Relaxed surfaces of Ca2GeS4 (Pnma)

Miller indices refer to the conventional cell with roughly a = 13.7 Å, b = 8.2 Å, c = 6.3 Å. A slab's termination, or an adsorbate's site, needn't be the most stable one. Unless it was free, the lattice is the bulk crystal's, which may come from another functional.

A (100) slab (8 Ca, 4 Ge and 16 S atoms), relaxed in r2SCAN+rVV10:
28
Lattice="6.3049 0 0 0 8.1715 0 0 0 27.9907" pbc="T T F"
S 4.785 0.352 8.328
S 4.785 3.734 8.328
Ca 3.816 6.129 8.782
S 1.618 2.043 9.305
Ge 3.784 2.043 9.349
S 1.434 6.129 9.886
Ca 0.034 0.182 10.613
Ca 0.034 3.904 10.613
S 4.563 2.043 11.494
S 4.602 6.129 11.64
Ge 2.411 6.129 11.922
S 1.537 4.386 12.971
S 1.537 7.871 12.971
Ca 2.916 2.043 13.696
Ca 6.068 6.129 14.295
S 4.69 0.3 15.02
S 4.69 3.785 15.02
Ge 5.563 2.043 16.069
S 1.449 2.043 16.351
S 1.411 6.129 16.497
Ca 3.186 4.268 17.378
Ca 3.186 7.989 17.378
S 4.586 2.043 18.105
Ge 0.632 6.129 18.642
S 4.77 6.129 18.685
Ca 0.663 2.043 19.209
S 1.633 4.437 19.663
S 1.633 7.82 19.663

A (121) slab (32 Ca, 16 Ge and 64 S atoms), relaxed in r2SCAN+rVV10 with the first 46 atoms held:
112
Lattice="15.0259 0 0 5.291 14.027 0 0 0 28.2999" pbc="T T F"
Ca 6.732 11.859 11.792
Ge 12.183 6.702 11.87
S 12.908 8.812 11.918
S 5.531 9.284 11.946
S 9.149 10.361 11.94
S 16.989 10.238 12.43
Ca 5.291 0.838 12.488
Ca 12.804 0.838 12.488
Ge 2.024 2.143 12.489
S 13.909 5.466 12.545
Ca 7.937 7.852 12.488
Ca 15.449 7.852 12.488
Ge 13.849 13.56 12.486
S 6.724 5.342 13.035
S 10.342 6.419 13.03
S 2.965 6.892 13.058
Ge 3.69 9.001 13.105
Ca 9.141 3.844 13.183
Ca 11.6 10.828 13.3
S 7.833 1.413 13.445
S 15.209 1.843 13.644
S 3.751 2.912 13.67
S 14.017 12.077 14.14
S 11.591 2.788 14.159
S 6.831 11.954 14.63
S 10.399 13.023 14.656
S 17.775 13.452 14.855
Ca 14.008 4.037 15
Ca 16.467 11.021 15.117
Ge 6.892 5.864 15.195
S 7.617 7.974 15.242
S 15.266 8.446 15.27
S 3.858 9.523 15.265
Ca 0 0 15.812
Ca 7.513 0 15.812
Ge 11.759 1.305 15.814
Ca 2.646 7.013 15.812
Ca 10.158 7.013 15.812
S 11.698 9.399 15.755
Ge 8.558 12.722 15.811
S 8.618 4.628 15.87
S 16.459 4.504 16.36
S 5.051 5.581 16.354
S 12.7 6.053 16.382
Ge 13.425 8.163 16.43
Ca 3.85 3.006 16.508
S 7.155 4.672 7.738
S 7.749 1.072 7.92
S 17.521 13.744 7.869
S 15.257 1.933 8.21
S 18.13 9.578 8.36
S 10.815 10.208 8.53
S 14.567 11.044 8.674
Ca 12.43 12.509 8.693
Ge 7.207 2.929 9.01
Ca 9.375 5.554 8.998
Ca 10.249 1.211 9.07
Ge 17.604 7.679 9.148
S 7.299 11.2 9.086
Ge 13.672 0.724 9.173
Ca 2.739 1.87 9.232
S 4.255 6.377 9.23
Ca 5.698 8.913 9.166
Ca 13.205 8.861 9.178
S 15.584 7.101 9.599
S 12.061 6.199 9.674
S 8.191 7.86 9.674
Ge 9.008 9.981 9.742
Ca 16.92 11.705 9.811
Ca 14.363 4.327 9.935
S 12.516 2.373 10.231
S 5.313 2.594 10.175
S 8.966 3.3 10.418
S 19.398 13.157 10.723
S 1.845 3.78 10.987
S 2.721 0.307 11.445
S 12.072 12.814 11.364
S 15.707 13.75 11.377
Ca 4.346 4.847 11.662
Ca 6.236 10.018 16.638
S 2.57 0.532 16.854
S 9.901 1.116 16.923
S 13.536 2.052 16.936
S 8.737 11.085 17.313
S 6.209 1.708 17.577
S 16.642 11.565 17.882
S 5.269 12.271 18.125
S 13.092 12.492 18.069
Ca 11.245 10.539 18.365
Ca 8.688 3.16 18.489
Ge 16.6 4.884 18.557
S 17.417 7.005 18.626
S 13.547 8.666 18.626
S 10.024 7.764 18.701
Ge 6.645 0.115 19.127
Ca 4.884 5.952 19.134
Ca 12.403 6.004 19.122
S 6.327 8.488 19.07
Ca 7.843 12.995 19.068
S 3.283 3.665 19.214
Ge 8.004 7.186 19.152
Ca 15.359 13.654 19.23
Ca 16.233 9.311 19.302
Ge 18.401 11.936 19.29
Ca 13.178 2.356 19.607
S 11.041 3.821 19.626
S 14.793 4.657 19.77
S 7.477 5.287 19.94
S 10.351 12.932 20.09
S 8.087 1.121 20.431
S 17.859 13.793 20.38
S 18.453 10.193 20.562

A (010) slab (32 Ca, 16 Ge and 64 S atoms), relaxed in r2SCAN+rVV10 with the first 52 atoms held:
112
Lattice="12.6097 0 0 0 13.6015 0 0 0 31.3629" pbc="T T F"
S 4.665 2.299 11.897
S 10.97 2.299 11.897
S 4.792 9.1 11.897
S 11.097 9.1 11.897
S 1.542 1.257 13.639
Ge 3.736 1.266 13.639
S 7.847 1.257 13.639
Ge 10.041 1.266 13.639
Ca 0.111 3.716 13.639
Ca 6.416 3.716 13.639
S 4.857 6.009 13.639
S 11.162 6.009 13.639
S 1.61 8.057 13.639
Ge 5.721 8.067 13.639
S 7.915 8.057 13.639
Ge 12.026 8.067 13.639
Ca 3.042 10.516 13.639
Ca 9.346 10.516 13.639
S 4.6 12.81 13.639
S 10.905 12.81 13.639
S 4.665 2.299 15.38
S 10.97 2.299 15.38
S 4.792 9.1 15.38
S 11.097 9.1 15.38
Ca 0 0 15.681
Ca 6.305 0 15.681
Ca 3.152 6.801 15.681
Ca 9.457 6.801 15.681
S 1.512 4.501 15.983
S 7.817 4.501 15.983
S 1.64 11.302 15.983
S 7.945 11.302 15.983
S 1.705 0.792 17.724
S 8.01 0.792 17.724
Ca 3.263 3.085 17.724
Ca 9.568 3.085 17.724
Ge 0.584 5.535 17.724
S 4.695 5.544 17.724
Ge 6.889 5.535 17.724
S 11 5.544 17.724
S 1.448 7.592 17.724
S 7.753 7.592 17.724
Ca 6.194 9.886 17.724
Ca 12.499 9.886 17.724
Ge 2.569 12.336 17.724
S 4.763 12.345 17.724
Ge 8.873 12.336 17.724
S 11.067 12.345 17.724
S 1.512 4.501 19.466
S 7.817 4.501 19.466
S 1.64 11.302 19.466
S 7.945 11.302 19.466
Ca 9.343 6.379 7.674
Ca 6.419 13.18 7.674
S 7.748 4.27 7.837
S 8.014 11.07 7.837
S 1.042 3.997 7.981
S 2.11 10.798 7.981
S 1.739 0.662 9.265
S 1.413 7.463 9.265
S 8.115 0.675 9.39
S 4.625 5.395 9.403
S 7.647 7.475 9.39
S 11.137 12.196 9.403
Ge 0.579 5.45 9.487
Ge 2.574 12.25 9.487
Ge 6.767 5.363 9.553
S 10.912 5.555 9.613
Ge 8.995 12.163 9.553
S 4.85 12.356 9.613
Ca 9.507 3.101 9.741
Ca 6.255 9.902 9.741
Ca 2.935 3.082 9.779
Ca 0.217 9.883 9.779
Ca 0.02 0.042 11.427
S 7.793 4.526 11.355
S 1.437 4.661 11.433
Ca 3.132 6.843 11.427
S 7.969 11.327 11.355
S 1.716 11.461 11.433
Ca 6.341 0.043 11.603
Ca 9.422 6.844 11.603
Ca 3.192 6.784 19.746
Ca 12.57 13.584 19.746
Ca 9.49 6.737 19.931
Ca 6.272 13.538 19.931
S 4.606 2.169 19.965
S 10.897 2.259 19.979
S 11.156 8.97 19.965
S 4.865 9.059 19.979
Ca 6.232 3.61 21.641
Ca 12.492 3.78 21.582
Ca 9.53 10.411 21.641
Ca 3.27 10.581 21.582
S 1.423 1.337 21.755
Ge 9.914 1.378 21.789
S 1.73 8.138 21.755
Ge 5.848 8.179 21.789
Ge 3.677 1.414 21.881
S 4.965 6.095 21.871
Ge 12.086 8.215 21.881
S 10.797 12.896 21.871
S 7.766 1.295 21.956
S 7.996 8.095 21.956
S 11.266 6.181 22.129
S 4.496 12.981 22.129
S 4.189 2.88 23.394
S 11.573 9.681 23.394
S 10.878 2.44 23.507
S 4.884 9.24 23.507
Ca 12.459 0.314 23.637
Ca 3.303 7.115 23.637

A (211) slab (24 Ca, 12 Ge and 48 S atoms), relaxed in r2SCAN+rVV10 with the first 33 atoms held:
84
Lattice="10.3211 0 0 -2.6181 16.8721 0 0 0 28.1045" pbc="T T F"
Ca 7.086 1.477 11.781
Ca 5.777 9.913 11.781
S 6.541 12.644 11.947
S 2.611 4.148 12.028
Ge 0.568 16.317 12.411
S 9.646 2.474 12.546
S 3.218 10.942 12.503
Ca -1.068 13.086 12.671
Ca 4.092 13.595 13.045
S 1.35 7.858 13.243
S 1.38 14.419 13.25
S 7.772 5.923 13.331
S 5.044 16.174 13.407
Ge 5.825 6.951 13.678
Ca 0 0 13.793
Ca -1.309 8.436 13.793
Ge 1.877 9.921 13.909
S 2.659 0.698 14.18
S 6.323 2.453 14.337
S 6.353 9.014 14.344
S -0.069 10.949 14.255
Ca 3.611 3.277 14.542
Ca 8.771 3.786 14.915
S -1.943 14.398 15.04
S 4.485 5.93 15.083
Ge 7.135 0.556 15.176
S 1.162 4.228 15.64
S 5.092 12.724 15.558
Ca 1.926 6.959 15.805
Ca 0.617 15.395 15.805
S 2.689 9.69 15.971
S 9.081 1.194 16.052
Ge 7.038 13.363 16.435
S 4.902 1.684 7.417
S -1.472 10.127 7.622
S 0.109 15.209 7.806
Ca -1.159 12.809 7.986
S 6.81 14.11 8.476
Ge 6.605 2.078 8.594
Ca 2.502 15.86 8.674
Ca -1.966 16.388 8.989
S 7.819 0.42 9.125
S 5.194 10.85 9.188
S 1.062 2.27 9.308
S 1.427 8.87 9.366
Ge -0.561 9.869 9.546
Ca 3.624 2.765 9.829
Ca 2.56 11.31 9.862
Ge 5.669 12.875 9.883
S 6.364 3.701 10.018
S -0.116 5.436 10.336
S -0.066 11.947 10.335
S 3.683 13.892 10.257
Ca 7.639 6.304 10.622
S 4.547 0.472 11.014
Ca 2.209 6.807 10.959
Ge 0.628 3.518 11.09
S 8.393 8.895 11.073
S 5.034 7.124 11.579
S -1.387 15.697 11.574
S -0.616 8.061 16.613
S 3.282 16.362 16.651
Ca 5.339 10.213 16.83
S 7.902 11.385 16.972
S 1.567 13.2 17.045
Ca 0.276 10.856 17.142
S 4.036 2.932 17.344
S 7.89 4.872 17.395
Ge 8.037 6.989 17.414
Ge 1.997 3.919 17.729
Ca 5.113 5.474 17.749
Ca 4.049 13.67 18.088
Ca -0.039 0.294 18.27
S 6.682 14.563 18.308
S -0.308 15.918 18.343
S 2.503 5.965 18.404
S 6.414 7.956 18.366
Ca 4.47 0.56 18.764
Ge 0.811 14.02 18.995
S 0.922 2.669 19.132
S 4.837 11.359 19.193
Ca 7.304 12.144 19.539
S -0.235 12.353 19.909
S 2.481 15.003 20.052
